Relaxed structures: Pa-3 SrN2O6(100) on I4/mmm Sr2TiO4(001)

1 cell of SrN2O6(100) on 4 of Sr2TiO4(001), with [001] along [010]; the film is strained by +1.0% and +1.0% in the plane and +0.9% along its normal. The learned potential PET-MAD placed the film on the substrate, for up to three pairs of terminations. DFT then relaxed up to 6 Å on each side of the interface, with the rest of the substrate held and the rest of the film rigid, and the same atoms of each slab alone.

The interface (N20O108Sr34Ti12), relaxed in r2SCAN+rVV10:
174
Lattice="7.7626 0 0 0 7.7626 0 0 0 51.84" pbc="T T F"
O 3.874 3.88 6.814
O 7.756 3.88 6.814
O 3.874 7.762 6.814
O 7.756 7.762 6.814
Sr 1.946 1.946 6.981
Sr 5.827 1.946 6.981
Sr 1.946 5.828 6.981
Sr 5.827 5.828 6.981
Ti 0.002 0.004 8.754
O 1.937 0.001 8.768
Ti 3.884 0.004 8.754
O 5.819 0.001 8.768
O 3.878 1.942 8.766
O 7.76 1.942 8.766
Ti 0.002 3.885 8.754
O 1.937 3.882 8.768
Ti 3.884 3.885 8.754
O 5.819 3.882 8.768
O 3.878 5.823 8.766
O 7.76 5.823 8.766
Sr 1.942 1.944 10.613
Sr 5.824 1.944 10.613
Sr 1.942 5.825 10.613
Sr 5.824 5.825 10.613
O 3.876 0.001 10.767
O 7.758 0.001 10.767
O 3.876 3.882 10.767
O 7.758 3.882 10.767
O 1.941 1.941 13.08
O 5.822 1.941 13.08
O 1.941 5.822 13.08
O 5.822 5.822 13.08
Sr 0 0 13.239
Sr 3.881 0 13.239
Sr 0 3.881 13.239
Sr 3.881 3.881 13.239
O 1.941 0 15.07
O 5.822 0 15.07
O 0 1.941 15.07
Ti 1.941 1.941 15.07
O 3.881 1.941 15.07
Ti 5.822 1.941 15.07
O 1.941 3.881 15.07
O 5.822 3.881 15.07
O 0 5.822 15.07
Ti 1.941 5.822 15.07
O 3.881 5.822 15.07
Ti 5.822 5.822 15.07
Sr 0 0 16.901
Sr 3.881 0 16.901
Sr 0 3.881 16.901
Sr 3.881 3.881 16.901
O 1.941 1.941 17.059
O 5.822 1.941 17.059
O 1.941 5.822 17.059
O 5.822 5.822 17.059
O 0.011 0.011 19.379
O 3.873 3.879 19.359
O 7.753 3.873 19.357
O 3.887 7.744 19.384
Sr 1.941 1.93 19.522
Sr 5.828 1.93 19.527
Sr 1.947 5.828 19.528
Sr 5.822 5.827 19.522
O 1.935 3.882 21.348
O 5.816 3.872 21.347
O 5.829 0.001 21.387
O 0.008 1.937 21.385
O 3.875 1.927 21.359
Ti 0.004 3.88 21.363
Ti 3.885 3.876 21.365
O 3.889 5.816 21.386
O 7.756 5.826 21.351
Ti 0.007 7.759 21.401
O 1.949 7.754 21.397
Ti 3.89 7.759 21.406
Sr 1.957 1.977 23.149
Sr 5.839 5.78 23.146
Sr 5.832 1.954 23.195
Sr 1.95 5.803 23.192
O 3.856 3.837 23.289
O 7.738 3.913 23.287
O 0.009 7.747 23.354
O 3.909 7.754 23.375
O 1.82 3.509 25.644
O 5.721 4.318 25.642
O 2.914 5.383 25.825
O 6.8 2.439 25.858
N 2.637 4.242 26.239
N 6.528 3.591 26.253
O 3.175 3.822 27.31
O 7.064 4.03 27.319
O 3.266 0.32 27.593
Sr 1.026 1.996 27.629
Sr 4.903 5.882 27.557
O 7.19 7.532 27.616
N 3.73 0.811 28.655
N 7.615 7.044 28.694
O 4.766 0.324 29.17
O 3.16 1.776 29.204
O 7.023 6.089 29.232
O 0.875 7.532 29.239
O 4.795 4.173 29.636
O 7.055 2.19 29.73
O 0.887 3.662 29.704
O 3.199 5.645 29.675
N 7.599 3.212 30.219
N 3.763 4.638 30.17
O 7.093 3.78 31.21
O 3.288 4.103 31.195
Sr 4.942 1.961 31.374
Sr 1.072 5.84 31.374
O 2.78 0.342 31.482
O 6.46 7.599 31.495
N 2.269 0.745 32.562
N 6.149 7.002 32.553
O 6.919 6.147 33.05
O 1.37 0.076 33.121
O 2.653 1.808 33.08
O 5.065 7.253 33.125
O 5.051 3.347 33.515
O 1.38 3.956 33.489
O 2.678 5.678 33.528
O 6.926 2.264 33.575
N 6.148 3.11 34.075
N 2.283 4.62 34.052
O 6.449 3.715 35.135
O 2.788 4.219 35.136
Sr 1.071 1.964 35.248
Sr 4.948 5.849 35.25
O 3.441 0.218 35.371
O 7.111 7.454 35.36
N 3.749 0.819 36.429
N 7.628 7.069 36.446
O 2.977 1.67 36.932
O 4.837 0.566 36.991
O 7.244 6.007 36.969
O 0.771 7.737 36.994
O 7.222 2.135 37.39
O 0.76 3.854 37.374
O 4.835 4.439 37.374
O 2.989 5.55 37.454
N 7.611 3.193 37.922
N 3.754 4.693 37.951
O 7.096 3.586 39.004
O 3.449 4.098 39.012
Sr 4.942 1.961 39.128
Sr 1.072 5.84 39.128
O 2.78 0.342 39.236
O 6.46 7.599 39.249
N 2.256 0.812 40.264
N 6.048 7.047 40.29
O 1.207 0.305 40.725
O 6.63 6.04 40.734
O 2.778 1.798 40.829
O 5.043 7.506 40.867
O 1.183 4.168 41.281
O 2.794 5.608 41.298
O 6.633 2.151 41.351
O 5.064 3.635 41.378
N 2.188 4.662 41.847
N 6.074 3.12 41.907
Sr 1.012 1.844 42.905
O 2.581 4.201 42.94
Sr 4.929 5.894 42.939
O 6.524 3.579 42.985
O 6.94 7.664 43.118
O 2.907 7.73 43.178
N 3.458 0.54 44.185
N 7.332 7.266 44.274
O 3.062 1.662 44.529
O 6.888 6.197 44.714
O 4.38 7.713 44.762
O 0.389 0.201 44.888
